Relaxed crystal structures

BiCl3 (P63/m), relaxed in r2SCAN+rVV10:
{"group": "P6_3/m", "cell": {"a": 7.533, "c": 4.086}, "sites": [["Bi", "2c", "1/3", "2/3", 0.25], ["Cl", "6h", 0.3874, 0.0912, 0.25]]}

AcCl3 (P63/m), relaxed in r2SCANh:
{"group": "P6_3/m", "cell": {"a": 7.702, "c": 4.562}, "sites": [["Ac", "2c", "1/3", "2/3", 0.25], ["Cl", "6h", 0.3908, 0.0864, 0.25]]}
